Relaxed structures: Os(0001) on MoN(10−11) (δ-MoN structure)

The metal film is strained to fit the substrate, and the learned potential PET-MAD placed it. DFT then relaxed the substrate's upper half and the film's two nearest planes, with the rest of the film rigid.

The substrate's slab alone (48 Mo and 48 N atoms), relaxed in r2SCAN+rVV10:
96
Lattice="-2.0401 5.3475 0 -14.0164 -5.3475 0 0 0 29.1559" pbc="T T F"
N -11.019 -1.142 5.5
N -12.053 1.526 5.52
N -4.025 1.526 5.52
N -5.031 4.206 5.5
Mo -9.969 2.321 5.948
Mo -1.941 2.321 5.948
Mo -11.844 -2.978 5.959
N -13.986 -2.271 6.035
N -5.957 -2.271 6.035
Mo -8.965 -0.358 5.964
Mo -0.937 -0.358 5.964
Mo -12.859 -0.323 5.96
Mo -4.831 -0.323 5.96
N -14.994 0.403 6.04
N -6.966 0.403 6.04
Mo -5.856 2.369 5.959
N -8.989 -1.918 7.4
N -10.025 0.79 7.403
N -1.997 0.79 7.403
N -3.001 3.429 7.4
Mo -14.017 -3.837 7.502
Mo -15.05 -1.127 7.509
Mo -7.021 -1.127 7.509
Mo -8.029 1.51 7.502
Mo -10.037 -3.823 7.6
Mo -11.061 -1.164 7.582
Mo -4.049 1.525 7.6
Mo -5.073 4.184 7.582
N -11.995 -3.05 8.037
N -13.012 -0.368 8.037
N -4.983 -0.368 8.037
N -6.006 2.297 8.037
N -14.793 -2.587 9.15
N -8.805 2.761 9.15
N -13.87 -5.287 9.165
N -7.881 0.061 9.165
Mo -8.772 -1.941 9.602
Mo -13.848 0.828 9.644
Mo -5.819 0.828 9.644
Mo -9.876 0.952 9.602
Mo -1.848 0.952 9.602
Mo -2.784 3.406 9.602
Mo -12.786 -1.815 9.653
Mo -4.758 -1.815 9.653
N -10.764 -1.044 9.768
N -2.736 -1.044 9.768
N -9.87 -3.766 9.885
N -3.882 1.582 9.885
N -12.875 -3.374 11.139
N -13.938 -0.739 11.131
N -5.91 -0.739 11.131
N -6.887 1.973 11.139
Mo -13.946 -5.257 11.298
Mo -14.91 -2.703 11.314
Mo -10.913 -2.551 11.313
Mo -11.898 -0.024 11.308
Mo -3.87 -0.024 11.308
Mo -7.958 0.09 11.298
Mo -8.921 2.644 11.314
Mo -4.925 2.797 11.313
N -8.848 -1.857 11.769
N -9.934 0.804 11.78
N -1.906 0.804 11.78
N -2.86 3.491 11.769
N -11.736 -1.42 12.941
N -12.73 1.265 12.884
N -4.702 1.265 12.884
N -5.748 3.928 12.941
Mo -12.645 -3.34 13.354
Mo -9.701 -0.651 13.429
Mo -13.695 -0.595 13.351
Mo -5.667 -0.595 13.351
Mo -6.657 2.008 13.354
Mo -3.713 4.696 13.429
N -13.716 -5.228 13.52
N -14.711 -2.568 13.525
N -7.728 0.119 13.52
Mo -10.717 2.034 13.453
Mo -2.688 2.034 13.453
N -8.723 2.78 13.525
N -9.744 -2.186 14.897
N -10.759 0.476 14.902
N -2.731 0.476 14.902
N -3.756 3.161 14.897
Mo -11.885 -1.474 14.987
Mo -7.749 -1.439 14.967
Mo -12.907 1.189 14.987
Mo -8.776 1.247 14.981
Mo -4.879 1.189 14.987
Mo -0.748 1.247 14.981
Mo -5.897 3.874 14.987
Mo -1.761 3.908 14.967
N -12.699 -3.326 15.436
N -13.729 -0.646 15.433
N -5.7 -0.646 15.433
N -6.711 2.022 15.436

The strained film alone (48 Os atoms), relaxed in r2SCAN+rVV10:
48
Lattice="-2.0401 5.3475 0 -14.0164 -5.3475 0 0 0 29.1559" pbc="T T F"
Os -12.001 -3.926 17.84
Os -7.329 -2.144 17.84
Os -10.175 -1.698 17.84
Os -13.021 -1.252 17.84
Os -2.657 -0.361 17.84
Os -5.503 0.085 17.84
Os -8.349 0.53 17.84
Os -11.195 0.976 17.84
Os -0.831 1.867 17.84
Os -3.677 2.313 17.84
Os -6.523 2.758 17.84
Os -1.851 4.541 17.84
Os -13.554 -4.518 19.846
Os -8.882 -2.736 19.846
Os -11.728 -2.29 19.846
Os -14.574 -1.844 19.846
Os -4.21 -0.953 19.846
Os -7.056 -0.508 19.846
Os -9.902 -0.062 19.846
Os -12.748 0.384 19.846
Os -2.384 1.275 19.846
Os -5.23 1.721 19.846
Os -8.076 2.166 19.846
Os -3.404 3.949 19.846
Os -12 -3.925 21.917
Os -7.328 -2.142 21.917
Os -10.174 -1.697 21.917
Os -13.02 -1.251 21.917
Os -2.656 -0.36 21.917
Os -5.502 0.086 21.917
Os -8.348 0.531 21.917
Os -11.194 0.977 21.917
Os -0.83 1.868 21.917
Os -3.676 2.314 21.917
Os -6.522 2.759 21.917
Os -1.85 4.542 21.917
Os -13.557 -4.519 24.072
Os -8.885 -2.737 24.072
Os -11.731 -2.291 24.072
Os -14.577 -1.845 24.072
Os -4.213 -0.954 24.072
Os -7.059 -0.508 24.072
Os -9.905 -0.063 24.072
Os -12.751 0.383 24.072
Os -2.387 1.274 24.072
Os -5.233 1.72 24.072
Os -8.079 2.165 24.072
Os -3.407 3.948 24.072
